Relaxed structures from a DFT study of O2 adsorbed on bare β-Ga2O3(010)

They can include metastable forms and reference structures, such as a clean host or a free molecule. Learned potentials proposed many of the starting structures, and made any amorphous part.

A slab (Ga48O74, net moment 2 μB), relaxed in r2SCAN+rVV10 with the first 40 atoms held:
122
Lattice="11.595 0 0 -2.9132 11.8541 0 0 0 25" pbc="T T F"
O 1.456 0.069 5.014
O 7.253 0.069 5.014
O 1.499 3.641 5.036
O 7.296 3.641 5.036
O 4.134 3.983 5
O 9.931 3.983 5
O -1.263 7.878 5.001
O 4.535 7.878 5.001
O 1.372 8.219 5.035
O 7.17 8.219 5.035
O 1.415 11.791 5.014
O 7.213 11.791 5.014
Ga 1.415 1.8 5.404
Ga 7.213 1.8 5.404
Ga -0.049 4.481 5.366
Ga 5.748 4.481 5.366
Ga 2.92 7.38 5.366
Ga 8.718 7.38 5.366
Ga 1.456 10.06 5.404
Ga 7.253 10.06 5.404
Ga 4.34 0.983 6.488
Ga 10.137 0.983 6.488
Ga 3.006 4.064 6.47
Ga 8.803 4.064 6.47
Ga -0.135 7.796 6.471
Ga 5.663 7.796 6.471
Ga -1.469 10.877 6.488
Ga 4.329 10.877 6.488
O 0.099 5.854 6.574
O 5.896 5.854 6.574
O 2.772 6.006 6.574
O 8.57 6.006 6.574
O 0.068 2.008 6.723
O 5.866 2.008 6.723
O 2.818 2.07 6.684
O 8.616 2.07 6.684
O 0.053 9.79 6.684
O 5.85 9.79 6.684
O 2.803 9.852 6.723
O 8.6 9.852 6.723
O 4.292 0.01 8.098
O 7.291 0.001 8.088
O 10.088 0.004 8.089
O 1.559 3.878 8.126
O 7.355 3.878 8.13
O 4.183 4.072 8.057
O 9.981 4.072 8.059
O -1.316 7.788 8.06
O 4.484 7.791 8.059
O 1.308 7.982 8.126
O 7.109 7.982 8.128
O -1.419 11.852 8.09
Ga 1.327 1.906 8.246
Ga 7.122 1.907 8.248
Ga 0.006 4.92 8.194
Ga 5.802 4.921 8.194
Ga 2.864 6.944 8.192
Ga 8.661 6.936 8.196
Ga 1.543 9.956 8.242
Ga 7.344 9.952 8.245
Ga 2.999 4.027 9.548
Ga 4.318 1.013 9.62
Ga 10.118 1.012 9.601
Ga 8.799 4.019 9.552
Ga -0.133 7.832 9.55
Ga 5.666 7.838 9.552
Ga -1.449 10.849 9.604
Ga 4.347 10.849 9.598
O 0.145 1.856 9.74
O 5.941 1.856 9.743
O 2.766 2.053 9.67
O 8.566 2.054 9.665
O 0.032 5.926 9.709
O 2.829 5.936 9.703
O 5.839 5.933 9.705
O 8.631 5.927 9.709
O 0.103 9.801 9.672
O 5.9 9.806 9.671
O 2.732 9.988 9.732
O 8.526 9.998 9.738
O 1.506 3.863 11.108
O 4.259 3.945 11.056
O 7.296 3.854 11.122
O 10.054 3.919 11.077
O -1.39 7.935 11.076
O 4.408 7.936 11.079
O 1.363 7.992 11.117
O 7.163 7.998 11.115
O 4.226 0.055 11.227
O 10.021 0.077 11.222
O -1.355 11.776 11.228
O 4.436 11.777 11.222
Ga 1.325 1.87 11.332
Ga 7.089 1.866 11.343
Ga -0.014 4.944 11.31
Ga 5.784 4.954 11.305
Ga 2.886 6.902 11.309
Ga 8.681 6.907 11.309
Ga 1.552 9.976 11.315
Ga 7.352 9.992 11.328
Ga 10.167 1.456 12.423
Ga 2.923 4.125 12.379
Ga 8.704 4.13 12.392
Ga -0.044 7.717 12.393
Ga 5.761 7.723 12.393
Ga -1.503 10.396 12.427
Ga 4.298 10.393 12.413
Ga 4.351 1.362 12.511
O 2.828 2.292 12.738
O 0.188 1.944 12.796
O 5.967 1.917 12.812
O 8.618 2.291 12.766
O 2.871 5.855 12.781
O 8.668 5.86 12.782
O -0.006 5.989 12.785
O 5.798 5.994 12.784
O 0.04 9.552 12.778
O 5.842 9.56 12.769
O 2.682 9.904 12.791
O 8.476 9.911 12.8
O 3.824 0.135 14.442
O 1.643 11.216 15.008

A slab (Ga48O74, net moment 2 μB), relaxed in r2SCAN+rVV10 with the first 40 atoms held:
122
Lattice="11.595 0 0 -2.9132 11.8541 0 0 0 25" pbc="T T F"
O 1.456 0.069 5.014
O 7.253 0.069 5.014
O 1.499 3.641 5.036
O 7.296 3.641 5.036
O 4.134 3.983 5
O 9.931 3.983 5
O -1.263 7.878 5.001
O 4.535 7.878 5.001
O 1.372 8.219 5.035
O 7.17 8.219 5.035
O 1.415 11.791 5.014
O 7.213 11.791 5.014
Ga 1.415 1.8 5.404
Ga 7.213 1.8 5.404
Ga -0.049 4.481 5.366
Ga 5.748 4.481 5.366
Ga 2.92 7.38 5.366
Ga 8.718 7.38 5.366
Ga 1.456 10.06 5.404
Ga 7.253 10.06 5.404
Ga 4.34 0.983 6.488
Ga 10.137 0.983 6.488
Ga 3.006 4.064 6.47
Ga 8.803 4.064 6.47
Ga -0.135 7.796 6.471
Ga 5.663 7.796 6.471
Ga -1.469 10.877 6.488
Ga 4.329 10.877 6.488
O 0.099 5.854 6.574
O 5.896 5.854 6.574
O 2.772 6.006 6.574
O 8.57 6.006 6.574
O 0.068 2.008 6.723
O 5.866 2.008 6.723
O 2.818 2.07 6.684
O 8.616 2.07 6.684
O 0.053 9.79 6.684
O 5.85 9.79 6.684
O 2.803 9.852 6.723
O 8.6 9.852 6.723
O 1.493 0.001 8.088
O 4.291 0.005 8.089
O 7.291 -0.001 8.09
O 10.088 0.005 8.089
O 1.56 3.88 8.126
O 7.357 3.879 8.128
O 4.185 4.071 8.059
O 9.981 4.072 8.059
O -1.311 7.788 8.064
O 4.485 7.788 8.061
O 1.312 7.981 8.131
O 7.11 7.981 8.128
Ga 1.327 1.908 8.244
Ga 7.124 1.907 8.245
Ga 0.006 4.92 8.193
Ga 5.803 4.921 8.195
Ga 2.865 6.94 8.194
Ga 8.664 6.939 8.196
Ga 1.545 9.951 8.246
Ga 7.343 9.952 8.245
Ga 4.322 1.012 9.602
Ga 10.119 1.014 9.601
Ga 3.002 4.025 9.552
Ga 8.797 4.025 9.552
Ga -0.131 7.834 9.562
Ga 5.669 7.835 9.553
Ga -1.45 10.847 9.6
Ga 4.346 10.846 9.603
O 0.142 1.865 9.735
O 5.941 1.862 9.738
O 2.769 2.055 9.668
O 8.564 2.054 9.669
O 0.039 5.927 9.706
O 2.836 5.932 9.708
O 5.837 5.928 9.709
O 8.634 5.933 9.711
O 0.103 9.804 9.67
O 5.901 9.805 9.671
O 2.726 9.999 9.741
O 8.526 9.996 9.738
O 1.509 3.861 11.112
O 4.261 3.926 11.075
O 7.305 3.861 11.115
O 10.055 3.92 11.072
O -1.38 7.932 11.09
O 4.41 7.935 11.075
O 1.366 7.996 11.124
O 7.165 7.998 11.118
O 4.228 0.082 11.223
O 10.026 0.08 11.221
O -1.358 11.786 11.216
O 4.442 11.781 11.223
Ga 1.32 1.87 11.325
Ga 7.119 1.868 11.328
Ga -0.015 4.946 11.303
Ga 5.787 4.95 11.311
Ga 2.886 6.91 11.309
Ga 8.688 6.91 11.314
Ga 1.546 9.994 11.333
Ga 7.348 9.992 11.328
Ga 4.377 1.454 12.43
Ga 10.175 1.452 12.428
Ga 2.913 4.133 12.39
Ga 8.711 4.132 12.392
Ga -0.026 7.726 12.416
Ga 5.759 7.726 12.392
Ga -1.507 10.413 12.423
Ga 4.293 10.408 12.43
O 0.042 9.581 12.746
O 0.195 1.946 12.796
O 5.992 1.945 12.799
O 2.831 2.296 12.764
O 8.629 2.293 12.764
O 2.868 5.863 12.784
O 8.662 5.861 12.786
O -0.012 5.984 12.776
O 5.789 5.997 12.785
O 5.838 9.565 12.764
O 2.678 9.919 12.803
O 8.474 9.924 12.8
O 1.251 7.781 14.722
O 1.484 6.786 15.358
